Relaxed structures from a DFT study of HBr adsorbed on bare C54-TiSi2(001)

They can include metastable forms and reference structures, such as a clean host or a free molecule. Learned potentials proposed many of the starting structures, and made any amorphous part.

A slab (1 Br, 1 H, 64 Si and 32 Ti atoms), relaxed in r2SCAN+rVV10 with the first 48 atoms held:
98
Lattice="12.5473 0 0 -1.763 12.492 0 0 0 23" pbc="T T F"
Si 4.962 0.254 5
Ti 2.242 0.781 5
Si 12.07 1.307 5
Si 9.447 1.816 5
Ti 6.727 2.342 5
Si 4.008 2.869 5
Si 1.384 3.377 5
Ti 11.212 3.904 5
Si 8.493 4.43 5
Si 5.869 4.939 5
Ti 3.15 5.465 5
Si 0.43 5.992 5
Si 10.354 6.5 5
Ti 7.635 7.027 5
Si 4.915 7.553 5
Si 2.292 8.062 5
Ti -0.428 8.588 5
Si 9.4 9.115 5
Si 6.776 9.623 5
Ti 4.057 10.15 5
Si 1.337 10.676 5
Si -1.286 11.184 5
Ti 8.542 11.711 5
Si 5.822 12.238 5
Ti 0 0 7.127
Si 9.828 0.527 7.127
Si 7.204 1.035 7.127
Ti 4.485 1.562 7.127
Si 1.765 2.088 7.127
Si 11.689 2.596 7.127
Ti 8.97 3.123 7.127
Si 6.25 3.65 7.127
Si 3.627 4.158 7.127
Ti 0.907 4.684 7.127
Si 10.735 5.211 7.127
Si 8.112 5.719 7.127
Ti 5.392 6.246 7.127
Si 2.673 6.773 7.127
Si 0.049 7.281 7.127
Ti 9.877 7.808 7.127
Si 7.157 8.334 7.127
Si 4.534 8.842 7.127
Ti 1.815 9.369 7.127
Si -0.905 9.896 7.127
Si 9.019 10.404 7.127
Ti 6.299 10.931 7.127
Si 3.58 11.457 7.127
Si 0.956 11.965 7.127
Ti 6.258 0.005 9.243
Si 0.914 1.06 9.248
Ti 2.713 3.111 9.242
Si 3.539 0.567 9.29
Ti 10.761 1.558 9.299
Si 8.042 2.057 9.253
Si 5.432 2.55 9.293
Si -0.016 3.658 9.257
Si 9.894 4.157 9.259
Ti 7.187 4.676 9.33
Si 4.497 5.165 9.258
Si 1.849 5.652 9.281
Ti -0.884 6.255 9.349
Si 8.939 6.785 9.26
Si 6.305 7.292 9.266
Si 0.913 8.304 9.255
Si 10.802 8.847 9.306
Ti 8.084 9.369 9.312
Si 5.361 9.956 9.284
Si 2.72 10.438 9.26
Ti 0.03 10.923 9.341
Si 9.863 11.438 9.287
Si 7.233 11.961 9.26
Ti 3.61 7.806 9.358
Si -0.305 4.849 11.341
Si -0.475 12.433 11.345
Si 11.265 0.153 11.371
Ti 8.563 0.767 11.406
Ti 0.402 2.348 11.396
Si 10.235 2.987 11.384
Si 7.697 3.2 11.365
Ti 5.011 3.85 11.401
Ti 9.355 5.434 11.357
Si 6.672 6.184 11.404
Si 4.159 6.281 11.386
Ti 1.499 6.981 11.36
Si 8.71 7.969 11.367
Ti 5.769 8.627 11.363
Si 3.083 9.333 11.399
Si 0.526 9.384 11.367
Si 7.499 10.754 11.358
Ti 2.212 11.76 11.394
Si 5.865 1.185 11.463
Si 3.118 1.928 11.46
Si 2.305 4.305 11.464
Si 4.912 11.298 11.46
Si 11.254 7.534 11.601
Ti 10.363 10.154 11.555
H 11.396 7.09 13.05
Br 10.467 10.153 13.986

A slab (1 Br, 1 H, 64 Si and 32 Ti atoms), relaxed in r2SCAN+rVV10 with the first 48 atoms held:
98
Lattice="12.5473 0 0 -1.763 12.492 0 0 0 23" pbc="T T F"
Si 4.962 0.254 5
Ti 2.242 0.781 5
Si 12.07 1.307 5
Si 9.447 1.816 5
Ti 6.727 2.342 5
Si 4.008 2.869 5
Si 1.384 3.377 5
Ti 11.212 3.904 5
Si 8.493 4.43 5
Si 5.869 4.939 5
Ti 3.15 5.465 5
Si 0.43 5.992 5
Si 10.354 6.5 5
Ti 7.635 7.027 5
Si 4.915 7.553 5
Si 2.292 8.062 5
Ti -0.428 8.588 5
Si 9.4 9.115 5
Si 6.776 9.623 5
Ti 4.057 10.15 5
Si 1.337 10.676 5
Si -1.286 11.184 5
Ti 8.542 11.711 5
Si 5.822 12.238 5
Ti 0 0 7.127
Si 9.828 0.527 7.127
Si 7.204 1.035 7.127
Ti 4.485 1.562 7.127
Si 1.765 2.088 7.127
Si 11.689 2.596 7.127
Ti 8.97 3.123 7.127
Si 6.25 3.65 7.127
Si 3.627 4.158 7.127
Ti 0.907 4.684 7.127
Si 10.735 5.211 7.127
Si 8.112 5.719 7.127
Ti 5.392 6.246 7.127
Si 2.673 6.773 7.127
Si 0.049 7.281 7.127
Ti 9.877 7.808 7.127
Si 7.157 8.334 7.127
Si 4.534 8.842 7.127
Ti 1.815 9.369 7.127
Si -0.905 9.896 7.127
Si 9.019 10.404 7.127
Ti 6.299 10.931 7.127
Si 3.58 11.457 7.127
Si 0.956 11.965 7.127
Ti 8.072 9.38 9.242
Si 9.871 11.432 9.248
Ti 4.527 12.486 9.243
Si 3.551 0.531 9.26
Si 0.922 1.053 9.287
Ti 10.755 1.568 9.342
Si 8.065 2.053 9.26
Si 5.423 2.535 9.284
Ti 2.701 3.123 9.312
Si -0.017 3.644 9.306
Si 9.872 4.188 9.255
Si 4.481 5.198 9.266
Si 1.846 5.706 9.26
Ti -0.878 6.237 9.35
Si 8.936 6.84 9.281
Si 6.288 7.326 9.258
Ti 3.598 7.815 9.33
Si 0.891 8.336 9.259
Si 10.801 8.833 9.257
Si 5.353 9.941 9.292
Si 2.742 10.435 9.253
Ti 0.024 10.934 9.299
Si 7.246 11.924 9.291
Ti 7.175 4.685 9.358
Si 11.259 0.056 11.345
Si 11.092 7.642 11.341
Ti 8.573 0.731 11.394
Si 3.286 1.738 11.358
Si 10.258 3.108 11.366
Si 7.702 3.158 11.399
Ti 5.017 3.865 11.364
Si 2.071 4.523 11.367
Ti 9.286 5.511 11.359
Si 6.627 6.211 11.386
Si 4.114 6.305 11.403
Ti 1.431 7.058 11.356
Ti 5.774 8.641 11.4
Si 3.088 9.293 11.364
Si 0.549 9.504 11.384
Ti 10.383 10.144 11.397
Ti 2.222 11.725 11.406
Si -0.479 12.338 11.372
Si 5.872 1.192 11.461
Si 8.481 8.186 11.464
Si 7.666 10.563 11.46
Si 4.92 11.306 11.463
Ti 0.421 2.337 11.554
Si -0.47 4.96 11.603
H -0.615 5.397 13.053
Br 0.308 2.329 13.984

A slab (1 Br, 1 H, 64 Si and 32 Ti atoms), relaxed in r2SCAN+rVV10 with the first 48 atoms held:
98
Lattice="12.5473 0 0 -1.763 12.492 0 0 0 23" pbc="T T F"
Si 4.962 0.254 5
Ti 2.242 0.781 5
Si 12.07 1.307 5
Si 9.447 1.816 5
Ti 6.727 2.342 5
Si 4.008 2.869 5
Si 1.384 3.377 5
Ti 11.212 3.904 5
Si 8.493 4.43 5
Si 5.869 4.939 5
Ti 3.15 5.465 5
Si 0.43 5.992 5
Si 10.354 6.5 5
Ti 7.635 7.027 5
Si 4.915 7.553 5
Si 2.292 8.062 5
Ti -0.428 8.588 5
Si 9.4 9.115 5
Si 6.776 9.623 5
Ti 4.057 10.15 5
Si 1.337 10.676 5
Si -1.286 11.184 5
Ti 8.542 11.711 5
Si 5.822 12.238 5
Ti 0 0 7.127
Si 9.828 0.527 7.127
Si 7.204 1.035 7.127
Ti 4.485 1.562 7.127
Si 1.765 2.088 7.127
Si 11.689 2.596 7.127
Ti 8.97 3.123 7.127
Si 6.25 3.65 7.127
Si 3.627 4.158 7.127
Ti 0.907 4.684 7.127
Si 10.735 5.211 7.127
Si 8.112 5.719 7.127
Ti 5.392 6.246 7.127
Si 2.673 6.773 7.127
Si 0.049 7.281 7.127
Ti 9.877 7.808 7.127
Si 7.157 8.334 7.127
Si 4.534 8.842 7.127
Ti 1.815 9.369 7.127
Si -0.905 9.896 7.127
Si 9.019 10.404 7.127
Ti 6.299 10.931 7.127
Si 3.58 11.457 7.127
Si 0.956 11.965 7.127
Si 9.878 4.193 9.248
Si 1.832 5.721 9.249
Ti 11.662 6.256 9.236
Ti 8.08 9.367 9.244
Si 9.891 11.411 9.243
Ti 4.531 12.482 9.243
Si 3.554 0.535 9.257
Si 0.919 1.067 9.294
Si 8.077 2.053 9.262
Si 5.427 2.527 9.279
Ti 2.705 3.125 9.314
Si 4.479 5.187 9.268
Si 8.932 6.823 9.289
Si 6.301 7.319 9.261
Ti 3.602 7.802 9.349
Si 0.887 8.328 9.253
Si 10.811 8.807 9.283
Si 5.355 9.935 9.292
Si 2.741 10.427 9.255
Ti 0.025 10.927 9.311
Si 7.247 11.918 9.294
Ti 10.764 1.568 9.366
Si -0.032 3.689 9.354
Ti 7.172 4.68 9.361
Si 11.249 0.009 11.344
Si 3.298 1.744 11.342
Ti 8.578 0.729 11.393
Si 10.282 3.12 11.359
Si 7.731 3.162 11.396
Ti 5.051 3.858 11.355
Si 2.162 4.463 11.444
Ti 9.363 5.514 11.388
Si 6.661 6.222 11.397
Si 4.139 6.28 11.427
Ti 1.395 7.011 11.36
Si 11.21 7.497 11.415
Ti 5.773 8.637 11.399
Si 3.068 9.292 11.372
Si 0.535 9.477 11.376
Ti 10.4 10.115 11.403
Ti 2.209 11.72 11.4
Si -0.511 12.354 11.385
Si 5.872 1.179 11.464
Si -0.464 5.145 11.481
Si 8.533 8.168 11.454
Si 7.657 10.54 11.467
Si 4.922 11.305 11.467
Ti 0.472 2.354 11.592
H 1.749 3.554 12.661
Br 12.238 2.135 13.943

A slab (1 Br, 1 H, 64 Si and 32 Ti atoms), relaxed in r2SCAN+rVV10 with the first 48 atoms held:
98
Lattice="12.5473 0 0 -1.763 12.492 0 0 0 23" pbc="T T F"
Si 4.962 0.254 5
Ti 2.242 0.781 5
Si 12.07 1.307 5
Si 9.447 1.816 5
Ti 6.727 2.342 5
Si 4.008 2.869 5
Si 1.384 3.377 5
Ti 11.212 3.904 5
Si 8.493 4.43 5
Si 5.869 4.939 5
Ti 3.15 5.465 5
Si 0.43 5.992 5
Si 10.354 6.5 5
Ti 7.635 7.027 5
Si 4.915 7.553 5
Si 2.292 8.062 5
Ti -0.428 8.588 5
Si 9.4 9.115 5
Si 6.776 9.623 5
Ti 4.057 10.15 5
Si 1.337 10.676 5
Si -1.286 11.184 5
Ti 8.542 11.711 5
Si 5.822 12.238 5
Ti 0 0 7.127
Si 9.828 0.527 7.127
Si 7.204 1.035 7.127
Ti 4.485 1.562 7.127
Si 1.765 2.088 7.127
Si 11.689 2.596 7.127
Ti 8.97 3.123 7.127
Si 6.25 3.65 7.127
Si 3.627 4.158 7.127
Ti 0.907 4.684 7.127
Si 10.735 5.211 7.127
Si 8.112 5.719 7.127
Ti 5.392 6.246 7.127
Si 2.673 6.773 7.127
Si 0.049 7.281 7.127
Ti 9.877 7.808 7.127
Si 7.157 8.334 7.127
Si 4.534 8.842 7.127
Ti 1.815 9.369 7.127
Si -0.905 9.896 7.127
Si 9.019 10.404 7.127
Ti 6.299 10.931 7.127
Si 3.58 11.457 7.127
Si 0.956 11.965 7.127
Ti 11.648 6.253 9.242
Si 6.305 7.307 9.248
Ti 8.104 9.358 9.242
Ti 6.27 0.01 9.35
Si 3.545 0.54 9.259
Si 0.91 1.048 9.266
Si 8.066 2.06 9.255
Si 5.407 2.604 9.307
Ti 2.689 3.124 9.312
Si -0.033 3.712 9.284
Si 9.873 4.194 9.26
Ti 7.183 4.679 9.342
Si 4.468 5.194 9.287
Si 1.84 5.716 9.259
Si 8.93 6.815 9.291
Ti 3.605 7.805 9.298
Si 0.886 8.304 9.253
Si 10.823 8.797 9.293
Si 5.375 9.905 9.258
Si 2.738 10.402 9.259
Ti 0.031 10.923 9.329
Si 9.888 11.412 9.258
Si 7.24 11.899 9.28
Ti 10.763 1.562 9.358
Si 6.677 6.188 11.345
Si 5.085 11.095 11.342
Si 11.312 0.036 11.385
Ti 8.654 0.737 11.358
Si 3.321 1.724 11.367
Ti 0.374 2.382 11.363
Si 7.676 3.138 11.367
Si 10.236 3.089 11.398
Si 2.106 4.51 11.357
Ti 9.364 5.516 11.394
Si 4.108 6.403 11.373
Ti 1.405 7.014 11.407
Ti 5.792 8.594 11.398
Si 3.08 9.233 11.384
Si 0.539 9.447 11.364
Ti 10.401 10.097 11.401
Ti 2.196 11.68 11.356
Si -0.486 12.432 11.402
Si -0.481 5.054 11.46
Si 11.255 7.432 11.463
Si 8.509 8.175 11.46
Si 7.694 10.552 11.464
Si 5.861 1.29 11.603
Ti 4.968 3.91 11.557
H 6 0.847 13.053
Br 5.075 3.914 13.988

A slab (1 Br, 1 H, 64 Si and 32 Ti atoms), relaxed in r2SCAN+rVV10 with the first 48 atoms held:
98
Lattice="12.5473 0 0 -1.763 12.492 0 0 0 23" pbc="T T F"
Si 4.962 0.254 5
Ti 2.242 0.781 5
Si 12.07 1.307 5
Si 9.447 1.816 5
Ti 6.727 2.342 5
Si 4.008 2.869 5
Si 1.384 3.377 5
Ti 11.212 3.904 5
Si 8.493 4.43 5
Si 5.869 4.939 5
Ti 3.15 5.465 5
Si 0.43 5.992 5
Si 10.354 6.5 5
Ti 7.635 7.027 5
Si 4.915 7.553 5
Si 2.292 8.062 5
Ti -0.428 8.588 5
Si 9.4 9.115 5
Si 6.776 9.623 5
Ti 4.057 10.15 5
Si 1.337 10.676 5
Si -1.286 11.184 5
Ti 8.542 11.711 5
Si 5.822 12.238 5
Ti 0 0 7.127
Si 9.828 0.527 7.127
Si 7.204 1.035 7.127
Ti 4.485 1.562 7.127
Si 1.765 2.088 7.127
Si 11.689 2.596 7.127
Ti 8.97 3.123 7.127
Si 6.25 3.65 7.127
Si 3.627 4.158 7.127
Ti 0.907 4.684 7.127
Si 10.735 5.211 7.127
Si 8.112 5.719 7.127
Ti 5.392 6.246 7.127
Si 2.673 6.773 7.127
Si 0.049 7.281 7.127
Ti 9.877 7.808 7.127
Si 7.157 8.334 7.127
Si 4.534 8.842 7.127
Ti 1.815 9.369 7.127
Si -0.905 9.896 7.127
Si 9.019 10.404 7.127
Ti 6.299 10.931 7.127
Si 3.58 11.457 7.127
Si 0.956 11.965 7.127
Si 9.883 4.188 9.247
Ti 11.657 6.265 9.24
Ti 8.087 9.365 9.236
Ti 4.517 12.48 9.247
Si 3.54 0.529 9.263
Si 0.907 1.081 9.298
Si 8.077 2.048 9.267
Si 5.429 2.534 9.284
Ti 2.706 3.128 9.314
Si -0.032 3.687 9.323
Ti 7.17 4.683 9.346
Si 4.477 5.199 9.266
Si 1.832 5.725 9.255
Si 8.933 6.813 9.286
Si 6.3 7.319 9.262
Ti 3.606 7.808 9.332
Si 0.886 8.326 9.255
Si 10.812 8.814 9.286
Si 5.356 9.944 9.298
Si 2.734 10.427 9.256
Ti 0.004 10.945 9.326
Si 9.864 11.439 9.254
Si 7.258 11.911 9.317
Ti 10.763 1.56 9.361
Si 10.241 3.073 11.34
Si 3.259 1.711 11.364
Si 7.683 3.185 11.381
Ti 5.003 3.854 11.364
Si 2.147 4.558 11.355
Si -0.474 5.085 11.448
Ti 9.372 5.504 11.395
Si 6.682 6.207 11.394
Si 4.145 6.317 11.402
Ti 1.392 7.03 11.392
Si 11.199 7.489 11.435
Si 8.56 8.148 11.439
Ti 5.79 8.642 11.399
Si 3.087 9.28 11.365
Si 0.534 9.477 11.366
Ti 10.374 10.141 11.384
Ti 2.215 11.713 11.406
Si -0.552 12.404 11.396
Si 11.125 0.065 11.471
Ti 8.601 0.765 11.458
Si 5.872 1.18 11.464
Si 7.714 10.519 11.456
Si 4.943 11.305 11.48
Ti 0.431 2.412 11.563
H 10.137 0.617 12.68
Br 0.304 2.404 13.986

A slab (1 Br, 1 H, 64 Si and 32 Ti atoms), relaxed in rev-vdW-DF2 with the first 48 atoms held:
98
Lattice="12.6175 0 0 -1.7729 12.5619 0 0 0 23.1288" pbc="T T F"
Si 4.99 0.255 5.028
Ti 2.255 0.785 5.028
Si 12.138 1.314 5.028
Si 9.5 1.826 5.028
Ti 6.765 2.355 5.028
Si 4.03 2.885 5.028
Si 1.392 3.396 5.028
Ti 11.275 3.926 5.028
Si 8.541 4.455 5.028
Si 5.902 4.967 5.028
Ti 3.168 5.496 5.028
Si 0.432 6.026 5.028
Si 10.412 6.536 5.028
Ti 7.678 7.066 5.028
Si 4.942 7.595 5.028
Si 2.305 8.107 5.028
Ti -0.43 8.636 5.028
Si 9.453 9.166 5.028
Si 6.814 9.677 5.028
Ti 4.08 10.207 5.028
Si 1.344 10.736 5.028
Si -1.293 11.247 5.028
Ti 8.59 11.777 5.028
Si 5.855 12.306 5.028
Ti 0 0 7.167
Si 9.883 0.53 7.167
Si 7.244 1.041 7.167
Ti 4.51 1.571 7.167
Si 1.775 2.1 7.167
Si 11.755 2.611 7.167
Ti 9.02 3.141 7.167
Si 6.285 3.67 7.167
Si 3.647 4.181 7.167
Ti 0.912 4.71 7.167
Si 10.795 5.24 7.167
Si 8.157 5.751 7.167
Ti 5.422 6.281 7.167
Si 2.688 6.811 7.167
Si 0.049 7.322 7.167
Ti 9.932 7.852 7.167
Si 7.197 8.381 7.167
Si 4.559 8.892 7.167
Ti 1.825 9.421 7.167
Si -0.91 9.951 7.167
Si 9.069 10.462 7.167
Ti 6.334 10.992 7.167
Si 3.6 11.521 7.167
Si 0.961 12.032 7.167
Ti 6.311 -0.001 9.3
Si 3.565 0.578 9.34
Si 0.906 1.08 9.323
Si 8.114 2.07 9.313
Si 5.454 2.56 9.338
Ti 2.711 3.141 9.303
Si 9.934 4.208 9.313
Si 4.512 5.213 9.314
Si 1.853 5.704 9.34
Ti -0.887 6.283 9.295
Si 8.99 6.859 9.339
Si 6.33 7.352 9.314
Si 0.914 8.354 9.315
Si 10.876 8.844 9.338
Ti 8.133 9.421 9.299
Si 5.391 10.001 9.34
Si 2.735 10.492 9.315
Si 9.94 11.495 9.315
Si 7.28 11.982 9.339
Ti 10.818 1.571 9.391
Si -0.028 3.712 9.361
Ti 7.22 4.711 9.395
Ti 3.624 7.851 9.395
Ti 0.026 10.989 9.381
Ti 8.644 0.744 11.442
Ti 5.059 3.889 11.438
Ti 9.402 5.537 11.443
Ti 1.442 7.028 11.444
Ti 5.799 8.68 11.443
Ti 10.465 10.165 11.445
Ti 2.203 11.818 11.449
Si -0.499 12.473 11.443
Si 11.338 0.056 11.459
Si 5.876 1.197 11.531
Si 3.184 1.93 11.511
Ti 0.398 2.392 11.51
Si 10.301 3.083 11.452
Si 7.754 3.197 11.46
Si 2.274 4.356 11.524
Si -0.457 5.108 11.529
Si 6.701 6.23 11.46
Si 4.156 6.338 11.461
Si 11.29 7.493 11.521
Si 8.571 8.22 11.53
Si 3.094 9.363 11.459
Si 0.55 9.493 11.46
Si 7.698 10.616 11.529
Si 4.969 11.367 11.532
Br 0.589 2.507 14.246
H 11.981 1.897 14.753

A slab (1 Br, 1 H, 64 Si and 32 Ti atoms), relaxed in vdW-DF2 with the first 48 atoms held:
98
Lattice="12.8861 0 0 -1.8106 12.8293 0 0 0 23.621" pbc="T T F"
Si 5.096 0.261 5.135
Ti 2.303 0.802 5.135
Si 12.396 1.342 5.135
Si 9.702 1.865 5.135
Ti 6.909 2.405 5.135
Si 4.116 2.946 5.135
Si 1.421 3.468 5.135
Ti 11.515 4.009 5.135
Si 8.722 4.55 5.135
Si 6.028 5.072 5.135
Ti 3.235 5.613 5.135
Si 0.442 6.154 5.135
Si 10.634 6.676 5.135
Ti 7.841 7.217 5.135
Si 5.048 7.757 5.135
Si 2.354 8.28 5.135
Ti -0.44 8.82 5.135
Si 9.654 9.361 5.135
Si 6.959 9.883 5.135
Ti 4.166 10.424 5.135
Si 1.373 10.964 5.135
Si -1.321 11.486 5.135
Ti 8.773 12.027 5.135
Si 5.979 12.568 5.135
Ti 0 0 7.319
Si 10.093 0.541 7.319
Si 7.399 1.063 7.319
Ti 4.606 1.604 7.319
Si 1.813 2.144 7.319
Si 12.005 2.666 7.319
Ti 9.212 3.207 7.319
Si 6.419 3.749 7.319
Si 3.725 4.27 7.319
Ti 0.931 4.811 7.319
Si 11.025 5.352 7.319
Si 8.331 5.873 7.319
Ti 5.538 6.415 7.319
Si 2.745 6.956 7.319
Si 0.05 7.478 7.319
Ti 10.144 8.019 7.319
Si 7.35 8.559 7.319
Si 4.656 9.081 7.319
Ti 1.864 9.622 7.319
Si -0.929 10.163 7.319
Si 9.262 10.685 7.319
Ti 6.469 11.226 7.319
Si 3.677 11.766 7.319
Si 0.982 12.288 7.319
Si 10.017 4.325 9.449
Si 4.676 5.303 9.434
Si 2.723 10.74 9.435
Si 3.61 0.632 9.476
Si 0.919 1.024 9.549
Ti 11.043 1.61 9.51
Si 8.284 2.198 9.54
Si 5.6 2.579 9.479
Si 0.135 3.709 9.51
Si 1.757 5.911 9.488
Si 9.122 7.031 9.511
Si 6.476 7.44 9.533
Ti 3.696 8.021 9.533
Si 0.919 8.596 9.532
Si 11.168 9.009 9.512
Si 5.64 10.134 9.489
Si 10.256 11.723 9.46
Si 7.294 12.331 9.494
Ti 2.775 3.238 9.572
Ti 7.341 4.825 9.587
Ti 11.97 6.375 9.582
Ti 8.312 9.652 9.58
Ti 0.063 11.203 9.57
Ti 4.63 12.795 9.583
Si 11.366 3.71 11.324
Si 3.477 5.992 11.445
Si 3.951 10.087 11.447
Si 8.973 12.401 11.396
Ti 8.537 0.778 11.635
Ti 5.136 3.941 11.572
Ti 9.608 5.673 11.614
Ti 1.199 7.144 11.637
Ti 6.199 8.887 11.634
Ti 10.661 10.367 11.608
Ti 2.247 12.108 11.574
Si 5.833 1.458 11.722
Si 3.363 1.771 11.706
Ti 0.642 2.376 11.71
Si 8.193 3.39 11.718
Si 6.225 6.303 11.748
Si -0.736 12.59 11.672
Si 11.38 7.888 11.752
Si 8.902 8.155 11.754
Si 1.244 9.72 11.755
Si 2.631 3.899 12.474
Si 12.068 5.764 12.545
Si 8.202 10.301 12.515
Si 4.741 12.173 12.537
H 11.821 1.2 14.519
Br 0.005 2.178 14.576

A slab (1 Br, 1 H, 64 Si and 32 Ti atoms), relaxed in optB88-vdW with the first 48 atoms held:
98
Lattice="12.6778 0 0 -1.7814 12.6219 0 0 0 23.2392" pbc="T T F"
Si 5.014 0.257 5.052
Ti 2.265 0.789 5.052
Si 12.195 1.321 5.052
Si 9.545 1.835 5.052
Ti 6.797 2.366 5.052
Si 4.05 2.899 5.052
Si 1.398 3.412 5.052
Ti 11.329 3.945 5.052
Si 8.581 4.476 5.052
Si 5.93 4.99 5.052
Ti 3.183 5.522 5.052
Si 0.434 6.054 5.052
Si 10.462 6.568 5.052
Ti 7.714 7.1 5.052
Si 4.966 7.632 5.052
Si 2.316 8.146 5.052
Ti -0.433 8.677 5.052
Si 9.498 9.21 5.052
Si 6.847 9.723 5.052
Ti 4.099 10.256 5.052
Si 1.351 10.787 5.052
Si -1.299 11.3 5.052
Ti 8.631 11.833 5.052
Si 5.883 12.365 5.052
Ti 0 0 7.201
Si 9.93 0.532 7.201
Si 7.279 1.046 7.201
Ti 4.532 1.578 7.201
Si 1.783 2.11 7.201
Si 11.811 2.623 7.201
Ti 9.063 3.156 7.201
Si 6.315 3.688 7.201
Si 3.665 4.201 7.201
Ti 0.916 4.733 7.201
Si 10.847 5.265 7.201
Si 8.196 5.779 7.201
Ti 5.448 6.311 7.201
Si 2.701 6.843 7.201
Si 0.049 7.357 7.201
Ti 9.98 7.889 7.201
Si 7.231 8.421 7.201
Si 4.581 8.934 7.201
Ti 1.834 9.466 7.201
Si -0.914 9.999 7.201
Si 9.113 10.512 7.201
Ti 6.364 11.045 7.201
Si 3.617 11.576 7.201
Si 0.966 12.089 7.201
Ti 6.342 0.002 9.335
Ti 2.723 3.154 9.337
Ti -0.889 6.315 9.33
Ti 8.171 9.463 9.334
Si 3.578 0.591 9.376
Si 0.906 1.09 9.365
Ti 10.869 1.579 9.435
Si 8.157 2.077 9.356
Si 5.483 2.564 9.371
Si -0.026 3.736 9.409
Si 9.978 4.227 9.351
Si 4.539 5.239 9.353
Si 1.864 5.722 9.384
Si 9.031 6.9 9.373
Si 6.356 7.391 9.356
Ti 3.642 7.889 9.441
Si 0.925 8.39 9.357
Si 10.93 8.877 9.371
Si 5.418 10.056 9.383
Si 2.743 10.542 9.354
Ti 0.027 11.041 9.438
Si 9.991 11.551 9.355
Si 7.312 12.032 9.384
Ti 7.256 4.734 9.45
Si 11.367 0.021 11.512
Ti 8.684 0.734 11.477
Ti 0.399 2.412 11.548
Si 10.368 3.129 11.5
Si 7.829 3.191 11.515
Ti 5.112 3.907 11.464
Ti 9.426 5.566 11.468
Si 4.166 6.338 11.513
Si 6.703 6.286 11.515
Ti 1.454 7.046 11.479
Ti 5.826 8.737 11.477
Si 3.126 9.443 11.511
Si 0.588 9.51 11.515
Ti 10.538 10.209 11.469
Ti 2.184 11.877 11.473
Si -0.544 12.555 11.492
Si 5.883 1.2 11.586
Si 3.223 1.953 11.566
Si 2.325 4.324 11.604
Si -0.498 5.197 11.613
Si 11.331 7.536 11.571
Si 8.626 8.257 11.583
Si 7.783 10.601 11.62
Si 4.948 11.481 11.62
Br 0.573 2.547 14.299
H 12.056 1.898 14.824

A slab (1 Br, 1 H, 64 Si and 32 Ti atoms), relaxed in RPBE with the first 48 atoms held:
98
Lattice="12.7079 0 0 -1.7856 12.6519 0 0 0 23.2944" pbc="T T F"
Si 5.026 0.257 5.064
Ti 2.271 0.791 5.064
Si 12.225 1.324 5.064
Si 9.568 1.839 5.064
Ti 6.813 2.372 5.064
Si 4.059 2.906 5.064
Si 1.402 3.42 5.064
Ti 11.355 3.954 5.064
Si 8.602 4.487 5.064
Si 5.944 5.002 5.064
Ti 3.19 5.535 5.064
Si 0.435 6.069 5.064
Si 10.486 6.583 5.064
Ti 7.733 7.117 5.064
Si 4.978 7.65 5.064
Si 2.321 8.165 5.064
Ti -0.433 8.698 5.064
Si 9.52 9.232 5.064
Si 6.863 9.746 5.064
Ti 4.109 10.28 5.064
Si 1.354 10.813 5.064
Si -1.302 11.327 5.064
Ti 8.651 11.861 5.064
Si 5.896 12.395 5.064
Ti 0 0 7.218
Si 9.954 0.534 7.218
Si 7.296 1.048 7.218
Ti 4.542 1.582 7.218
Si 1.788 2.115 7.218
Si 11.839 2.629 7.218
Ti 9.085 3.163 7.218
Si 6.33 3.697 7.218
Si 3.673 4.211 7.218
Ti 0.919 4.744 7.218
Si 10.872 5.278 7.218
Si 8.216 5.792 7.218
Ti 5.461 6.326 7.218
Si 2.707 6.86 7.218
Si 0.05 7.374 7.218
Ti 10.003 7.908 7.218
Si 7.249 8.441 7.218
Si 4.592 8.955 7.218
Ti 1.838 9.489 7.218
Si -0.917 10.023 7.218
Si 9.134 10.537 7.218
Ti 6.38 11.071 7.218
Si 3.626 11.604 7.218
Si 0.968 12.118 7.218
Ti 6.356 -0.001 9.362
Si 3.585 0.583 9.409
Si 0.916 1.091 9.392
Si 8.169 2.083 9.379
Si 5.499 2.577 9.408
Ti 2.732 3.163 9.366
Si -0.032 3.738 9.435
Si 10.01 4.239 9.378
Si 4.543 5.248 9.379
Si 1.873 5.742 9.41
Ti -0.892 6.327 9.358
Si 9.05 6.91 9.41
Si 6.38 7.406 9.38
Si 0.918 8.412 9.381
Si 10.958 8.906 9.409
Ti 8.192 9.488 9.362
Si 5.425 10.073 9.411
Si 2.757 10.568 9.38
Si 10.007 11.575 9.38
Si 7.337 12.067 9.41
Ti 10.894 1.582 9.457
Ti 7.273 4.744 9.462
Ti 3.65 7.907 9.461
Ti 0.026 11.069 9.45
Si 11.415 0.047 11.532
Ti 8.701 0.748 11.527
Si 10.372 3.11 11.526
Si 7.811 3.212 11.533
Ti 5.094 3.916 11.523
Ti 9.473 5.577 11.528
Si 6.748 6.283 11.534
Si 4.187 6.374 11.535
Ti 1.45 7.076 11.528
Ti 5.845 8.743 11.529
Si 3.117 9.44 11.533
Si 0.556 9.55 11.534
Ti 10.537 10.237 11.53
Ti 2.221 11.903 11.533
Si -0.508 12.576 11.517
Si 5.911 1.208 11.605
Si 3.211 1.943 11.587
Ti 0.404 2.412 11.609
Si 2.292 4.388 11.597
Si -0.456 5.137 11.601
Si 11.368 7.547 11.595
Si 8.637 8.277 11.604
Si 7.751 10.695 11.604
Si 5.007 11.445 11.606
Br 0.624 2.544 14.49
H 12.125 1.959 15.041

The free adsorbate (1 Br and 1 H atoms), relaxed in optB88-vdW:
2
pbc="F F F"
Br 0.705 0.115 -0.028
H -0.705 -0.115 0.028
